Relaxed crystal structures

ScPS4 (Cmc21), relaxed in r2SCAN:
{"group": "Cmc2_1", "cell": {"a": 7.833, "b": 11.094, "c": 13.599}, "sites": [["Sc", "8b", 0.2543, 0.1238, 0], ["P", "4a", 0, 0.4219, 0.0829], ["P", "4a", 0, 0.826, 0.9172], ["S", "4a", 0, 0.233, 0.0916], ["S", "4a", 0, 0.0147, 0.9068], ["S", "4a", 0, 0.4827, 0.9392], ["S", "4a", 0, 0.7651, 0.0609], ["S", "8b", 0.2136, 0.4855, 0.1475], ["S", "8b", 0.2141, 0.7627, 0.8532]]}

Sc6Ni3P4S2 (Cmcm), relaxed in r2SCAN:
{"group": "Cmcm", "cell": {"a": 3.76, "b": 19.536, "c": 13.146}, "sites": [["Sc", "8f", 0, 0.1101, 0.1159], ["Sc", "8f", 0, 0.4451, 0.1146], ["Sc", "8f", 0, 0.7778, 0.1181], ["Ni", "4c", 0, 0.0001, 0.25], ["Ni", "4c", 0, 0.3328, 0.25], ["Ni", "4c", 0, 0.6669, 0.25], ["P", "4c", 0, 0.2218, 0.25], ["P", "4c", 0, 0.5559, 0.25], ["P", "4c", 0, 0.8887, 0.25], ["P", "4a", 0, 0, 0], ["S", "8f", 0, 0.332, 0.0001]]}

CaSc5Ni3P3S3 (Cmc21), relaxed in r2SCAN:
{"group": "Cmc2_1", "cell": {"a": 3.775, "b": 19.629, "c": 13.415}, "sites": [["Ca", "4a", 0, 0.1117, 0.118], ["Sc", "4a", 0, 0.4434, 0.1254], ["Sc", "4a", 0, 0.7781, 0.124], ["Sc", "4a", 0, 0.1118, 0.3881], ["Sc", "4a", 0, 0.4453, 0.3858], ["Sc", "4a", 0, 0.7767, 0.384], ["Ni", "4a", 0, -0.0015, 0.2618], ["Ni", "4a", 0, 0.3341, 0.254], ["Ni", "4a", 0, 0.6678, 0.2643], ["P", "4a", 0, 0.2232, 0.2559], ["P", "4a", 0, 0.5553, 0.2627], ["P", "4a", 0, 0.8885, 0.2541], ["S", "4a", 0, 0.9963, 1.0037], ["S", "4a", 0, 0.3329, 0.0066], ["S", "4a", 0, 0.6709, 0.9965]]}

Sc7Ni3P3S5 (Pmm2), relaxed in r2SCAN:
{"group": "Pmm2", "cell": {"a": 3.75, "b": 25.693, "c": 6.488}, "sites": [["P", "1a", 0, 0, 0], ["P", "1c", 0.5, 0, 0.4972], ["Ni", "1a", 0, 0, 0.6634], ["Ni", "1c", 0.5, 0, 0.1661], ["Sc", "2g", 0, 0.0702, 0.3343], ["Sc", "2h", 0.5, 0.0686, 0.8294], ["S", "2g", 0, 0.1243, 0.6717], ["S", "2h", 0.5, 0.1273, 0.1581], ["Sc", "2g", 0, 0.1844, -0.0123], ["S", "2g", 0, 0.244, 0.3045], ["S", "2h", 0.5, 0.2415, 0.8197], ["Sc", "2g", 0, 0.2975, 0.6403], ["Sc", "2h", 0.5, 0.2999, 0.1508], ["P", "2g", 0, 0.3697, -0.021], ["P", "2h", 0.5, 0.3684, 0.4808], ["Ni", "2g", 0, 0.3718, 0.3142], ["Ni", "2h", 0.5, 0.3681, 0.8132], ["Sc", "2g", 0, 0.435, 0.6478], ["Sc", "2h", 0.5, 0.4353, 0.1455], ["S", "1b", 0, 0.5, 0.3147], ["S", "1d", 0.5, 0.5, 0.812]]}

NiTi5P2S4 (Pmma), relaxed in r2SCAN:
{"group": "Pmma", "cell": {"a": 17.838, "b": 3.489, "c": 6.104}, "sites": [["Ti", "2a", 0, 0, 0], ["S", "4i", 0.0834, 0, 0.3148], ["S", "4j", 0.0763, 0.5, 0.8154], ["Ti", "4i", 0.1585, 0, 0.6645], ["Ti", "4j", 0.1587, 0.5, 0.1342], ["P", "2e", 0.25, 0, 0.9678], ["P", "2f", 0.25, 0.5, 0.516], ["Ni", "2e", 0.25, 0, 0.3184]]}

NiTi5P2S4 (Pmma), relaxed in PBEsol:
{"group": "Pmma", "cell": {"a": 17.653, "b": 3.425, "c": 6.041}, "sites": [["Ti", "2a", 0, 0, 0], ["S", "4i", 0.0833, 0, 0.3136], ["S", "4j", 0.0738, 0.5, 0.8074], ["Ti", "4i", 0.157, 0, 0.6624], ["Ti", "4j", 0.1579, 0.5, 0.125], ["P", "2e", 0.25, 0, 0.9609], ["P", "2f", 0.25, 0.5, 0.5195], ["Ni", "2e", 0.25, 0, 0.3141]]}

Sc7Ni3P3S5 (Pm), relaxed in r2SCAN:
{"group": "Pm", "cell": {"a": 6.49, "b": 3.751, "c": 25.617, "beta": 85.18}, "sites": [["P", "1a", 0, 0, 0], ["P", "1b", 0.4967, 0.5, 0.0004], ["Ni", "1a", 0.6631, 0, -0.0001], ["Ni", "1b", 0.1655, 0.5, 0.0001], ["Sc", "1a", 0.3107, 0, 0.0709], ["Sc", "1b", 0.8057, 0.5, 0.0692], ["S", "1a", 0.6315, 0, 0.125], ["S", "1b", 0.1134, 0.5, 0.1284], ["Sc", "1a", 0.9261, 0, 0.1874], ["S", "1a", 0.2212, 0, 0.2459], ["S", "1b", 0.7371, 0.5, 0.2435], ["Sc", "1a", 0.5368, 0, 0.3019], ["Sc", "1b", 0.0478, 0.5, 0.3035], ["P", "1a", 0.8534, 0, 0.3691], ["P", "1b", 0.354, 0.5, 0.3687], ["Ni", "1a", 0.1842, 0, 0.381], ["Ni", "1b", 0.6837, 0.5, 0.3769], ["Sc", "1a", 0.5004, 0, 0.4415], ["Sc", "1b", -0.0071, 0.5, 0.4414], ["P", "1a", 0.8054, 0, 0.5157], ["P", "1b", 0.3054, 0.5, 0.5151], ["Ni", "1a", 0.1428, 0, 0.5042], ["Ni", "1b", 0.6411, 0.5, 0.5072], ["Sc", "1a", 0.4494, 0, 0.5789], ["Sc", "1b", 0.9526, 0.5, 0.578], ["S", "1a", 0.095, 0, 0.6411], ["S", "1b", 0.601, 0.5, 0.6415], ["Sc", "1a", 0.7421, 0, 0.702], ["Sc", "1b", 0.2506, 0.5, 0.6992], ["S", "1a", 0.3881, 0, 0.7547], ["S", "1b", 0.9003, 0.5, 0.757], ["Sc", "1a", 0.0474, 0, 0.8155], ["S", "1a", 0.7128, 0, 0.875], ["S", "1b", 0.2002, 0.5, 0.872], ["Sc", "1a", 0.3567, 0, 0.9298], ["Sc", "1b", 0.852, 0.5, 0.9315]]}

Sc7Ni3P3S5 (R3m), relaxed in r2SCAN:
{"group": "R3m", "cell": {"a": 7.593, "c": 18.302}, "sites": [["Sc", "3a", 0, 0, 0.5], ["Sc", "9b", 0.832, 0.168, 0.1714], ["Sc", "9b", 0.1648, 0.8352, 0.3404], ["P", "9b", 0.167, 0.833, 0.0889], ["S", "9b", 0.8295, 0.1705, 0.9189], ["S", "3a", 0, 0, 0.2551], ["S", "3a", 0, 0, 0.7582], ["Ni", "9b", 0.891, 0.109, 0.0304]]}
